Relaxed point defects in SF6 (P-3m1)

Each is one defect in a periodic cell, named by the atoms that it adds and removes. Nearby atoms may have rearranged, and its site needn't be the most stable one. Unless it was free, the lattice is the bulk crystal's, which may come from another functional.

P in place of one S atom (F108PS17, charge +3), loosely relaxed in r2SCAN+rVV10:
126
Lattice="7.987 0 -9.0281 -3.9935 6.9169 -9.0281 3.9935 6.9169 9.0281" pbc="T T T"
F 3.993 5.634 -14.474
F 2.88 7.565 -14.463
F 5.111 7.563 -14.461
S 3.993 6.917 -13.557
F 2.876 6.268 -12.652
F 5.107 6.266 -12.651
F 3.994 8.198 -12.637
F 1.112 5.256 -10.631
F 6.872 5.268 -10.639
F 3.995 10.25 -10.634
F 5.105 2.95 -10.131
F 0.005 7.937 -10.115
F 6.862 9.877 -10.139
F 4.002 5.63 -9.957
F 2.887 7.562 -9.938
F 5.117 7.563 -9.947
S 4.006 6.912 -9.039
F 7.988 1.304 -8.13
F -2.881 6.287 -8.126
F 2.896 6.262 -8.128
F 5.127 6.261 -8.139
F 4.011 8.193 -8.119
F 6.871 13.207 -8.127
F 7.988 5.91 -7.956
F 6.847 3.942 -7.93
F 1.113 3.963 -7.926
F 0.001 5.896 -7.941
F 2.883 10.879 -7.945
F 5.114 10.88 -7.943
F 5.115 1.653 -7.424
F 4 3.586 -7.438
F -1.117 8.569 -7.428
F 1.113 8.57 -7.419
F 6.869 8.567 -7.427
F 7.988 10.497 -7.441
S -0.002 4.615 -7.021
P 7.987 4.611 -7.014
S 3.997 11.528 -7.036
S 3.999 2.304 -6.518
S -0.006 9.222 -6.519
S 7.986 9.214 -6.521
F -0.007 3.332 -6.102
F 7.987 3.316 -6.066
F -1.117 5.268 -6.115
F 1.113 5.262 -6.113
F 6.852 5.286 -6.094
F 9.122 5.285 -6.089
F 3.997 10.244 -6.119
F 2.883 12.178 -6.129
F 5.113 12.177 -6.129
F 4.001 1.023 -5.597
F 2.884 2.954 -5.611
F 5.115 2.955 -5.612
F -0.01 7.943 -5.595
F 7.985 7.933 -5.599
F -1.126 9.874 -5.62
F 1.104 9.875 -5.609
F 6.871 9.865 -5.615
F 9.102 9.863 -5.616
F 3.997 5.63 -5.441
F 2.887 7.564 -5.437
F 5.115 7.562 -5.432
S 3.997 6.916 -4.527
F 2.878 6.271 -3.622
F 5.108 6.268 -3.616
F 3.997 8.202 -3.613
F 7.988 5.893 -3.451
F -1.115 3.962 -3.421
F 1.115 3.96 -3.419
F 6.876 3.961 -3.435
F 9.106 3.965 -3.431
F 0 5.891 -3.44
F 2.878 10.881 -3.424
F 5.109 10.877 -3.418
F 3.996 12.811 -3.433
F 2.887 1.65 -2.918
F 5.117 1.648 -2.913
F 4.004 3.582 -2.93
F -1.116 8.578 -2.924
F 1.115 8.578 -2.914
F 6.866 8.566 -2.912
F 9.096 8.564 -2.915
F -0.001 10.511 -2.931
F 7.983 10.499 -2.928
S 0 4.614 -2.514
S 7.988 4.614 -2.527
S 3.991 11.528 -2.514
S 4.001 2.3 -2.009
S -0.005 9.228 -2.012
S 7.983 9.217 -2.008
F -0.002 3.333 -1.593
F 1.115 5.265 -1.61
F 6.871 5.265 -1.624
F 9.101 5.268 -1.62
F 3.986 10.244 -1.597
F 2.875 12.179 -1.61
F 2.884 2.951 -1.106
F 5.115 2.95 -1.102
F -0.008 7.947 -1.092
F 7.982 7.936 -1.086
F 1.106 9.878 -1.102
F 6.868 9.869 -1.102
F 1.116 0.653 -0.92
F 3.985 5.628 -0.932
F 2.873 7.561 -0.924
F 5.102 7.558 -0.912
F 10.867 7.573 -0.921
F -0.002 12.556 -0.918
S -0.001 0.012 -0.01
S 3.981 6.909 -0.014
F 2.857 6.26 0.885
F 5.087 6.257 0.899
F 3.975 8.19 0.907
F 1.143 3.945 1.103
F 7.991 5.893 1.072
F 2.875 10.884 1.1
F 3.992 3.586 1.586
F 1.113 8.564 1.6
F 6.878 8.571 1.604
F 3.989 5.633 3.589
F 2.878 7.567 3.599
F 5.107 7.563 3.598
S 3.991 6.916 4.504
F 2.876 6.271 5.412
F 5.105 6.267 5.411
F 3.994 8.201 5.421

One interstitial H atom (F108HS18, charge -1), loosely relaxed in r2SCAN+rVV10:
127
Lattice="7.987 0 -9.0281 -3.9935 6.9169 -9.0281 3.9935 6.9169 9.0281" pbc="T T T"
F 5.017 7.565 -14.565
F 3.9 5.639 -14.452
F 2.794 7.571 -14.407
S 3.97 6.939 -13.553
F 5.151 6.309 -12.732
F 4.035 8.248 -12.688
F 2.923 6.313 -12.57
F 1.126 5.171 -10.638
F 7.041 5.248 -10.56
F 3.954 10.264 -10.589
F 5.132 7.66 -10.259
F 5.162 2.89 -10.113
F -0.018 7.913 -10.147
F 6.893 9.847 -10.114
F 4.436 5.53 -10.017
F 2.75 7.568 -9.985
H 2.135 6.848 -9.016
S 4.42 6.947 -9.035
F 5.891 6.536 -8.425
F 4.513 8.483 -8.255
F 7.94 1.334 -8.199
F 1.929 6.27 -8.223
F 6.737 13.294 -8.156
F -3.021 6.273 -8.053
F 2.94 10.918 -7.951
F 0.86 3.911 -7.93
F 6.979 4.001 -7.94
F -0.436 5.747 -7.855
F 8.269 5.829 -7.879
F 5.17 11.045 -7.904
F 3.953 3.67 -7.469
F 5.056 1.734 -7.421
F -1.063 8.559 -7.419
F 1.165 8.652 -7.411
F 6.877 8.636 -7.312
F 8.044 10.521 -7.268
S -0.236 4.48 -6.96
S 8.097 4.552 -6.981
S 4.002 11.597 -7.012
S 3.945 2.415 -6.528
S 0.035 9.209 -6.489
S 8 9.205 -6.395
F 7.949 3.267 -6.074
F 0.866 5.202 -6.11
F 7.002 5.284 -6.119
F 4.052 10.307 -6.116
F 2.836 12.176 -6.11
F 5.062 12.292 -6.066
F -0.085 3.189 -6.049
F -1.348 5.027 -5.974
F 9.223 5.096 -6.011
F 4.061 5.758 -5.749
F 3.939 1.145 -5.586
F 2.837 3.083 -5.625
F 5.071 3.067 -5.633
F 2.952 7.684 -5.579
F 0.07 7.897 -5.615
F -1.107 9.788 -5.56
F 7.961 7.892 -5.515
F 9.14 9.78 -5.469
F 1.119 9.868 -5.545
F 6.913 9.866 -5.459
F 5.179 7.661 -5.43
S 4.002 6.924 -4.696
F 2.83 6.183 -3.936
F 5.053 6.16 -3.789
F 3.947 8.089 -3.625
F 1.12 3.919 -3.491
F 2.882 10.883 -3.463
F 5.111 10.852 -3.464
F 9.107 3.948 -3.37
F 6.871 3.959 -3.417
F 0.039 5.869 -3.431
F 7.998 5.881 -3.426
F 4.016 12.8 -3.411
F -1.103 3.948 -3.337
F 5.053 1.665 -2.961
F 2.825 1.677 -2.899
F 3.952 3.602 -2.898
F 9.063 8.509 -2.892
F -1.026 8.597 -2.938
F 1.2 8.608 -2.862
F 0.072 10.535 -2.858
F 8.026 10.484 -2.894
F 6.834 8.6 -2.847
S 0.079 4.588 -2.51
S 7.972 4.605 -2.489
S 4.009 11.489 -2.531
S 3.979 2.294 -2.005
S 0.046 9.224 -1.973
S 7.993 9.22 -1.965
F 1.275 5.215 -1.688
F 3.982 10.17 -1.661
F 0.13 3.299 -1.594
F 6.843 5.285 -1.618
F 9.075 5.273 -1.574
F 2.889 12.118 -1.609
F 2.881 2.934 -1.06
F 5.107 2.926 -1.115
F 0.035 7.922 -1.089
F 4.075 5.622 -0.993
F 10.874 7.562 -1.007
F 7.958 7.932 -1.044
F 1.133 9.859 -1.017
F 6.922 9.905 -1.042
F 1.118 0.55 -0.901
F 2.868 7.491 -0.923
F 5.095 7.603 -0.947
F -0.086 12.506 -0.861
S 4.025 6.88 -0.045
S 11.915 6.919 -0.013
F 5.184 6.267 0.832
F 2.958 6.154 0.86
F 3.973 8.139 0.901
F 7.941 5.99 1.128
F 1.21 3.81 1.189
F 2.647 10.649 1.222
F 6.815 8.665 1.613
F 3.978 3.618 1.675
F 1.107 8.541 1.704
F 4.054 5.565 3.643
F 2.876 7.456 3.562
F 5.106 7.532 3.605
S 3.993 6.879 4.511
F 2.882 6.227 5.421
F 3.935 8.191 5.381
F 5.11 6.301 5.461

One interstitial H atom (F108HS18, atomic moments summing to 0.8 μB), loosely relaxed in r2SCAN+rVV10:
127
Lattice="7.987 0 -9.0281 -3.9935 6.9169 -9.0281 3.9935 6.9169 9.0281" pbc="T T T"
F 3.986 5.613 -14.467
F 5.113 7.539 -14.44
F 2.883 7.551 -14.448
S 3.991 6.891 -13.544
F 2.868 6.244 -12.644
F 5.096 6.231 -12.634
F 3.993 8.168 -12.618
F 6.849 5.214 -10.689
F 1.123 5.278 -10.648
F 4.019 10.218 -10.595
F 5.106 2.92 -10.112
F -0.006 7.944 -10.111
F 6.858 9.846 -10.09
F 4.016 5.598 -9.901
F 2.9 7.529 -9.93
F 5.13 7.531 -9.92
S 4.013 6.895 -9.005
F 7.987 1.245 -8.129
F 6.937 3.888 -8.108
F 8.102 5.877 -8.113
F -2.864 6.24 -8.149
F 2.89 6.267 -8.094
F 5.122 6.269 -8.083
F 4.004 8.198 -8.113
F 6.886 13.141 -8.123
F 1.13 3.976 -7.958
F 0.007 5.903 -7.975
F 2.871 10.894 -7.938
F 5.104 10.879 -7.942
F 5.136 1.68 -7.412
F 4.031 3.62 -7.422
F 6.873 8.539 -7.381
F -1.125 8.574 -7.417
F 1.105 8.579 -7.411
F 7.961 10.49 -7.424
S 8.131 4.524 -7.209
S 0.005 4.619 -7.058
S 3.993 11.541 -7.037
S 4.026 2.338 -6.505
S -0.015 9.227 -6.506
S 7.996 9.21 -6.504
F 8.097 3.213 -6.236
F -1.118 5.264 -6.157
F 0.005 3.336 -6.141
F 1.111 5.272 -6.144
F 3.986 10.262 -6.115
F 2.884 12.2 -6.129
F 5.115 12.184 -6.134
F 6.482 5.58 -5.674
F 4.018 1.055 -5.585
F 2.912 2.992 -5.598
F 5.143 2.981 -5.6
F -0.012 7.943 -5.589
F 8.027 7.932 -5.572
F 6.885 9.846 -5.579
F -1.127 9.873 -5.598
F 1.101 9.876 -5.599
F 9.114 9.877 -5.614
F 3.837 5.741 -5.373
F 4.93 7.696 -5.356
F 2.704 7.658 -5.325
H 6.969 5.763 -4.883
S 3.84 7.012 -4.449
F 4.983 6.372 -3.557
F -1.133 3.937 -3.489
F 1.097 3.961 -3.499
F 7.968 5.841 -3.49
F -0.037 5.881 -3.482
F 2.756 6.34 -3.525
F 3.844 8.281 -3.513
F 6.888 3.888 -3.413
F 9.11 3.917 -3.421
F 2.868 10.92 -3.429
F 5.098 10.9 -3.435
F 3.999 12.841 -3.44
F 2.872 1.678 -2.903
F 5.105 1.657 -2.907
F 4.009 3.601 -2.907
F 9.093 8.541 -2.901
F -1.138 8.567 -2.889
F 1.093 8.574 -2.906
F 6.864 8.554 -2.905
F -0.03 10.502 -2.887
F 7.988 10.481 -2.912
S -0.021 4.588 -2.577
S 7.999 4.549 -2.51
S 3.991 11.558 -2.522
S 3.995 2.311 -1.997
S -0.015 9.208 -1.983
S 7.983 9.201 -1.992
F -0.002 3.29 -1.68
F 1.095 5.234 -1.671
F 9.098 5.264 -1.65
F 6.874 5.227 -1.645
F 3.984 10.272 -1.608
F 2.883 12.215 -1.612
F 5.121 2.947 -1.089
F 2.89 2.968 -1.085
F -0.006 7.918 -1.078
F 7.97 7.911 -1.08
F 6.864 9.849 -1.091
F 1.102 9.855 -1.077
F 1.1 0.618 -0.936
F 4.005 5.64 -0.903
F 10.848 7.516 -0.911
F 2.881 7.567 -0.878
F 5.109 7.575 -0.933
F -0.002 12.513 -0.928
S 4.018 6.93 0.008
S 0 13.799 -0.014
F 1.235 3.887 0.92
F 2.934 6.282 0.943
F 5.165 6.293 0.885
F 4.042 8.221 0.911
F 7.994 5.903 1.067
F 2.891 10.883 1.055
F 3.987 3.593 1.604
F 1.116 8.569 1.606
F 6.897 8.61 1.617
F 1.269 5.205 2.8
F 4.037 5.646 3.579
F 2.902 7.568 3.585
F 5.135 7.59 3.621
S 4.009 6.922 4.501
F 2.885 6.255 5.388
F 5.114 6.278 5.424
F 3.983 8.196 5.429

O in place of one F atom (F107OS18, charge +1, atomic moments summing to 1.8 μB), loosely relaxed in r2SCAN+rVV10:
126
Lattice="7.987 0 -9.0281 -3.9935 6.9169 -9.0281 3.9935 6.9169 9.0281" pbc="T T T"
F 3.998 5.625 -14.458
F 2.88 7.554 -14.453
F 5.108 7.561 -14.457
S 3.999 6.907 -13.544
F 2.885 6.263 -12.635
F 5.118 6.268 -12.64
F 3.996 8.198 -12.635
F 3.987 10.251 -10.656
F 1.113 5.249 -10.636
F 6.864 5.258 -10.615
F 5.108 2.944 -10.115
F 0.006 7.937 -10.115
F 6.87 9.866 -10.119
F 4.002 5.626 -9.938
F 2.879 7.557 -9.93
F 5.114 7.557 -9.938
S 3.997 6.914 -9.031
F 7.987 1.304 -8.123
F -2.879 6.287 -8.116
F 2.898 6.262 -8.112
F 5.13 6.263 -8.122
F 4.009 8.192 -8.112
F 6.873 13.205 -8.116
F 2.877 10.884 -7.951
F 5.109 10.881 -7.961
F 1.122 3.962 -7.937
F 6.825 4.004 -7.856
F 0.005 5.893 -7.945
F 7.921 5.928 -7.85
F 5.127 1.677 -7.419
F 4.007 3.605 -7.427
F -1.114 8.57 -7.423
F 1.119 8.567 -7.416
F 6.859 8.572 -7.43
F 7.985 10.505 -7.413
S 0.004 4.608 -7.031
S 8.025 4.595 -7.027
S 3.997 11.525 -7.044
S 4.003 2.316 -6.514
S 0.004 9.215 -6.512
S 7.977 9.214 -6.517
F 0.003 3.322 -6.117
F 7.951 3.362 -6.057
F -1.112 5.254 -6.123
F 1.119 5.255 -6.121
F 9.086 5.265 -6.08
F 4.001 10.234 -6.136
F 2.889 12.172 -6.127
F 5.12 12.166 -6.14
O 6.832 5.295 -6.005
F 4.023 1.042 -5.591
F 2.899 2.966 -5.602
F 5.132 2.979 -5.605
F -0.007 7.935 -5.594
F 7.967 7.899 -5.615
F 6.865 9.842 -5.6
F 9.093 9.829 -5.593
F -1.125 9.867 -5.61
F 1.109 9.865 -5.599
F 4.009 5.623 -5.429
F 2.891 7.552 -5.438
F 5.121 7.554 -5.427
S 3.993 6.917 -4.515
F 2.88 6.267 -3.616
F 5.111 6.272 -3.605
F 3.996 8.203 -3.613
F 6.87 3.971 -3.463
F 7.985 5.9 -3.472
F -1.119 3.967 -3.409
F 1.113 3.966 -3.403
F 9.101 3.972 -3.449
F -0.003 5.899 -3.41
F 2.879 10.887 -3.438
F 5.109 10.885 -3.433
F 3.996 12.817 -3.43
F 2.878 1.666 -2.905
F 5.109 1.664 -2.914
F 3.994 3.597 -2.909
F -1.112 8.583 -2.915
F 1.119 8.578 -2.907
F 6.869 8.568 -2.907
F 9.099 8.565 -2.905
F 0.007 10.514 -2.907
F 7.989 10.5 -2.912
S -0.006 4.612 -2.503
S 7.987 4.615 -2.534
S 3.992 11.527 -2.522
S 3.997 2.307 -1.997
S 0.002 9.224 -2
S 7.984 9.216 -1.998
F -0.01 3.325 -1.583
F 1.106 5.257 -1.581
F 6.867 5.269 -1.646
F 9.097 5.273 -1.639
F 3.988 10.235 -1.617
F 2.875 12.17 -1.613
F 2.883 2.953 -1.084
F 5.116 2.952 -1.092
F -0.003 7.932 -1.09
F 7.983 7.931 -1.083
F 1.114 9.862 -1.082
F 6.869 9.863 -1.09
F 1.115 0.649 -0.914
F 3.989 5.626 -0.916
F 2.875 7.556 -0.917
F 5.105 7.557 -0.908
F 10.866 7.564 -0.913
F -0.001 12.549 -0.907
S 0.001 0.004 -0.004
S 3.987 6.912 -0.005
F 2.86 6.263 0.9
F 5.093 6.266 0.911
F 3.979 8.195 0.909
F 1.102 3.968 1.09
F 7.989 5.897 1.073
F 2.884 10.877 1.087
F 3.996 3.585 1.601
F 1.101 8.562 1.6
F 6.887 8.583 1.611
F 3.995 5.631 3.601
F 2.882 7.563 3.603
F 5.115 7.563 3.601
S 4.002 6.921 4.513
F 2.884 6.276 5.423
F 5.114 6.275 5.421
F 4.001 8.207 5.422

O in place of one F atom (F107OS18, atomic moments summing to 0.8 μB), loosely relaxed in r2SCAN+rVV10:
126
Lattice="7.987 0 -9.0281 -3.9935 6.9169 -9.0281 3.9935 6.9169 9.0281" pbc="T T T"
F 3.992 5.627 -14.451
F 2.878 7.558 -14.454
F 5.109 7.558 -14.455
S 3.994 6.917 -13.544
F 2.879 6.274 -12.633
F 5.109 6.273 -12.633
F 3.994 8.206 -12.635
F 1.112 5.253 -10.631
F 6.879 5.255 -10.632
F 3.995 10.237 -10.621
F 5.105 2.947 -10.112
F 0 7.935 -10.114
F 6.873 9.863 -10.116
F 3.996 5.627 -9.935
F 2.877 7.558 -9.94
F 5.109 7.562 -9.94
S 3.994 6.918 -9.03
F 7.987 1.288 -8.119
F -2.88 6.272 -8.12
F 2.88 6.275 -8.116
F 5.11 6.279 -8.117
F 3.992 8.207 -8.121
F 6.871 13.192 -8.119
F 8.046 5.879 -7.996
F 1.12 3.969 -7.939
F 6.827 3.99 -7.903
F 0.005 5.901 -7.946
F 2.875 10.883 -7.937
F 5.107 10.881 -7.943
F 5.107 1.658 -7.422
F 3.993 3.593 -7.417
F -1.121 8.579 -7.421
F 1.11 8.578 -7.423
F 6.869 8.579 -7.42
F 7.984 10.512 -7.423
S 0.002 4.615 -7.032
S 7.998 4.613 -7.031
S 3.994 11.525 -7.03
S 3.992 2.301 -6.51
S -0.005 9.225 -6.513
S 7.988 9.223 -6.514
F 0 3.328 -6.119
F 8.045 3.286 -6.149
F -1.114 5.263 -6.124
F 1.118 5.261 -6.122
O 6.878 5.273 -6.107
F 9.085 5.283 -6.088
F 3.996 10.236 -6.12
F 2.883 12.171 -6.115
F 5.114 12.167 -6.122
F 3.993 1.012 -5.6
F 2.879 2.945 -5.597
F 5.109 2.944 -5.598
F -0.004 7.939 -5.601
F 7.99 7.935 -5.601
F -1.118 9.87 -5.601
F 1.113 9.868 -5.605
F 6.873 9.865 -5.601
F 9.105 9.867 -5.605
F 3.986 5.637 -5.427
F 2.869 7.567 -5.417
F 5.098 7.571 -5.424
S 3.987 6.922 -4.512
F 2.876 6.274 -3.601
F 5.107 6.277 -3.61
F 3.99 8.207 -3.598
F -1.118 3.962 -3.421
F 1.111 3.958 -3.434
F 6.869 3.961 -3.412
F 9.1 3.964 -3.419
F -0.001 5.892 -3.432
F 7.981 5.894 -3.422
F 2.876 10.89 -3.432
F 5.107 10.889 -3.428
F 3.993 12.82 -3.425
F 2.872 1.666 -2.903
F 5.102 1.663 -2.911
F 3.989 3.597 -2.905
F -1.113 8.58 -2.913
F 1.119 8.578 -2.91
F 6.869 8.574 -2.906
F 9.099 8.57 -2.904
F 0.005 10.512 -2.906
F 7.987 10.506 -2.91
S 0.003 4.607 -2.517
S 7.986 4.606 -2.507
S 3.99 11.53 -2.517
S 3.991 2.308 -1.995
S 0.002 9.22 -1.999
S 7.984 9.22 -1.996
F 0.005 3.318 -1.606
F 1.125 5.251 -1.615
F 6.872 5.254 -1.596
F 9.103 5.256 -1.601
F 3.987 10.238 -1.61
F 2.873 12.173 -1.607
F 5.111 2.949 -1.089
F 2.879 2.952 -1.08
F 0.001 7.931 -1.091
F 7.981 7.933 -1.083
F 1.117 9.862 -1.085
F 6.867 9.865 -1.089
F 1.115 0.642 -0.913
F 3.995 5.628 -0.911
F 2.878 7.558 -0.907
F 5.106 7.56 -0.912
F 10.864 7.561 -0.911
F -0.004 12.547 -0.91
S -0.001 0.002 -0.001
S 3.994 6.914 0.002
F 2.883 6.269 0.914
F 5.115 6.273 0.906
F 3.997 8.204 0.91
F 1.122 3.96 1.082
F 7.986 5.897 1.088
F 2.881 10.887 1.085
F 3.993 3.595 1.602
F 1.114 8.578 1.601
F 6.87 8.577 1.607
F 3.992 5.629 3.605
F 2.876 7.563 3.607
F 5.108 7.561 3.606
S 3.991 6.917 4.515
F 2.877 6.273 5.426
F 5.107 6.273 5.425
F 3.993 8.203 5.427

O in place of one F atom (F215OS36, charge -1), relaxed in r2SCAN+rVV10:
252
Lattice="-3.9935 6.9169 -13.5421 3.9935 -6.9169 -13.5421 -15.974 0 0" pbc="T T T"
F -11.986 1.017 -23.668
F -3.993 1.013 -23.666
F -7.988 -1.286 -23.479
F -0.004 -1.292 -23.481
F -14.858 0.637 -23.48
F -9.101 0.648 -23.477
F -6.87 0.645 -23.478
F -1.116 0.641 -23.48
S -15.975 0.007 -22.576
S -7.986 0.001 -22.571
F -14.861 -0.65 -21.662
F -9.101 -0.641 -21.659
F -6.87 -0.645 -21.661
F -1.118 -0.645 -21.661
F -15.972 1.285 -21.661
F -7.983 1.289 -21.658
F -11.98 -1.017 -21.474
F -3.993 -1.016 -21.471
F -13.096 1.66 -20.973
F -10.865 1.66 -20.975
F -5.111 1.661 -20.969
F -2.88 1.663 -20.97
S -11.979 -2.306 -20.564
S -3.993 -2.304 -20.564
S -11.983 2.304 -20.065
S -3.992 2.307 -20.062
F -11.979 -3.594 -19.656
F -3.992 -3.593 -19.653
F -13.095 -1.662 -19.654
F -10.863 -1.661 -19.654
F -5.108 -1.661 -19.651
F -2.877 -1.661 -19.651
F -15.97 3.323 -19.656
F -7.986 3.323 -19.654
F -1.116 -3.971 -19.152
F 1.115 -3.971 -19.153
F -11.98 1.014 -19.154
F -3.994 1.014 -19.15
F -13.095 2.947 -19.151
F -10.864 2.947 -19.152
F -9.101 -3.97 -19.148
F -6.87 -3.97 -19.15
F -5.111 2.947 -19.145
F -2.879 2.947 -19.146
F -7.989 -1.29 -18.968
F -0.004 -1.291 -18.968
F -14.859 0.64 -18.967
F -9.102 0.645 -18.965
F -6.871 0.641 -18.966
F -1.116 0.643 -18.965
S -7.988 -0.003 -18.056
S 0.001 -0.003 -18.057
F -14.86 -0.649 -17.15
F -9.101 -0.645 -17.149
F -6.87 -0.648 -17.15
F -1.117 -0.647 -17.148
F -15.972 1.284 -17.146
F -7.983 1.285 -17.146
F -13.092 -2.954 -16.965
F -10.862 -2.954 -16.968
F -2.877 -2.952 -16.96
F -5.109 -2.95 -16.959
F -11.976 -1.021 -16.963
F -3.992 -1.018 -16.958
F -17.089 3.967 -16.96
F -14.857 3.967 -16.961
F -9.101 3.967 -16.959
F -6.87 3.966 -16.961
F -9.104 -5.256 -16.458
F -6.873 -5.255 -16.457
F -1.117 -5.257 -16.46
F 1.114 -5.26 -16.464
F -7.987 -3.321 -16.457
F -0.003 -3.324 -16.462
F -13.096 1.663 -16.464
F -10.862 1.663 -16.465
F -5.108 1.66 -16.459
F -2.876 1.66 -16.459
F -11.98 3.594 -16.46
F -3.992 3.592 -16.457
S -15.972 4.61 -16.051
S -11.976 -2.31 -16.038
S -3.992 -2.307 -16.048
S -7.985 4.61 -16.048
S -7.992 -4.61 -15.543
S 0.004 -4.611 -15.547
S -11.98 2.301 -15.548
S -3.991 2.304 -15.547
F -11.975 -3.602 -15.149
F -3.993 -3.597 -15.14
F -13.093 -1.667 -15.145
F -10.858 -1.667 -15.147
F -5.107 -1.664 -15.138
F -2.876 -1.665 -15.139
F -15.972 3.321 -15.142
F -7.985 3.32 -15.141
F -17.087 5.253 -15.138
F -14.855 5.253 -15.139
F -9.101 5.253 -15.138
F -6.869 5.253 -15.139
F -7.988 -5.902 -14.638
F -0.002 -5.905 -14.643
F -9.1 -3.969 -14.636
F -6.871 -3.968 -14.637
F -1.117 -3.97 -14.639
F 1.113 -3.972 -14.643
F -11.979 1.02 -14.645
F -3.992 1.015 -14.639
F -5.106 2.947 -14.636
F -2.876 2.947 -14.638
F -13.095 2.95 -14.64
F -10.862 2.951 -14.642
F -10.863 -6.275 -14.455
F -2.878 -6.273 -14.45
F 2.877 -6.273 -14.454
F -7.985 -1.29 -14.457
F 0.001 -1.294 -14.452
F -14.854 0.641 -14.452
F -9.101 0.645 -14.453
F -6.872 0.642 -14.451
F -1.109 0.638 -14.451
F -11.981 5.629 -14.452
F -3.995 5.631 -14.452
F -5.108 -6.272 -14.449
S -11.98 -6.907 -13.537
S -15.962 -0.009 -13.533
S -7.995 -0.007 -13.536
S -11.98 6.916 -13.54
F -11.977 -5.636 -12.634
F -3.992 -5.631 -12.63
F -14.863 -0.645 -12.631
F -9.096 -0.644 -12.636
F -6.865 -0.648 -12.635
F -1.12 -0.647 -12.632
F -15.974 1.289 -12.632
F -7.982 1.289 -12.632
F -18.849 6.266 -12.635
F -13.095 6.272 -12.631
F -10.865 6.271 -12.633
F -5.111 6.269 -12.633
F -13.114 -2.998 -12.506
F -11.948 -0.99 -12.518
F -5.11 -2.952 -12.443
F -2.88 -2.952 -12.445
F -10.908 -2.938 -12.42
F -3.994 -1.019 -12.443
F -17.089 3.966 -12.445
F -14.858 3.967 -12.446
F -9.103 3.967 -12.444
F -6.872 3.967 -12.446
F -15.972 5.899 -12.443
F -7.987 5.899 -12.443
F -9.111 -5.253 -11.944
F -6.88 -5.25 -11.945
F -1.115 -5.253 -11.94
F 1.117 -5.258 -11.946
F -7.993 -3.318 -11.942
F 0.001 -3.321 -11.942
F -13.097 1.661 -11.945
F -10.861 1.662 -11.949
F -5.11 1.662 -11.946
F -2.879 1.661 -11.947
F -11.98 3.592 -11.94
F -3.994 3.594 -11.944
S -3.993 -2.308 -11.533
S -12.091 -2.242 -11.45
S -15.972 4.61 -11.534
S -7.988 4.611 -11.534
S -8.007 -4.601 -11.034
S 0.016 -4.602 -11.033
S -11.979 2.286 -11.035
S -3.993 2.305 -11.036
F -11.952 -3.661 -10.613
F -3.994 -3.598 -10.624
F -10.784 -1.653 -10.627
F -5.108 -1.663 -10.622
F -2.879 -1.664 -10.624
O -13.109 -1.646 -10.617
F -15.972 3.322 -10.626
F -7.987 3.322 -10.625
F -17.088 5.254 -10.624
F -14.856 5.255 -10.624
F -9.104 5.254 -10.623
F -6.871 5.254 -10.624
F -9.105 -3.967 -10.12
F -6.875 -3.965 -10.124
F -1.113 -3.966 -10.119
F 1.118 -3.972 -10.124
F -11.975 1.015 -10.128
F -3.994 1.016 -10.127
F -13.095 2.946 -10.12
F -10.86 2.948 -10.125
F -5.109 2.949 -10.124
F -2.878 2.948 -10.125
F -7.977 -1.283 -9.937
F -0.011 -1.283 -9.942
F -14.864 0.65 -9.942
F -9.094 0.649 -9.936
F -6.864 0.649 -9.935
F -1.121 0.65 -9.933
S -15.963 -0.005 -9.038
S -7.989 -0.001 -9.033
F -14.855 -0.646 -8.126
F -9.096 -0.641 -8.119
F -6.865 -0.641 -8.117
F -1.112 -0.643 -8.117
F -15.968 1.287 -8.117
F -7.98 1.291 -8.117
F -13.098 -2.948 -7.929
F -10.865 -2.947 -7.938
F -5.107 -2.947 -7.931
F -2.877 -2.948 -7.932
F -11.98 -1.013 -7.929
F -3.992 -1.015 -7.93
F -17.089 3.968 -7.934
F -14.858 3.969 -7.934
F -9.102 3.97 -7.931
F -6.871 3.969 -7.932
F -7.987 -3.325 -7.429
F -0.002 -3.323 -7.423
F -13.095 1.659 -7.428
F -10.865 1.66 -7.429
F -5.11 1.659 -7.432
F -2.879 1.659 -7.432
F -11.981 3.593 -7.427
F -3.994 3.592 -7.43
S -11.981 -2.303 -7.041
S -3.991 -2.304 -7.022
S -11.981 2.3 -6.521
S -3.993 2.303 -6.522
F -13.095 -1.66 -6.108
F -10.861 -1.662 -6.113
F -5.107 -1.661 -6.109
F -2.877 -1.661 -6.109
F -11.979 1.015 -5.608
F -3.994 1.014 -5.612
F -7.99 -1.289 -5.425
F -0.004 -1.29 -5.426
F -14.859 0.64 -5.425
F -9.102 0.644 -5.422
F -6.871 0.641 -5.423
F -1.117 0.643 -5.424
S -7.989 -0.003 -4.516
S 0.001 -0.003 -4.516
F -14.859 -0.65 -3.608
F -9.103 -0.646 -3.606
F -6.873 -0.648 -3.606
F -1.117 -0.648 -3.607
F -15.972 1.282 -3.605
F -7.985 1.285 -3.603
F -11.979 -1.018 -3.415
F -3.992 -1.018 -3.415
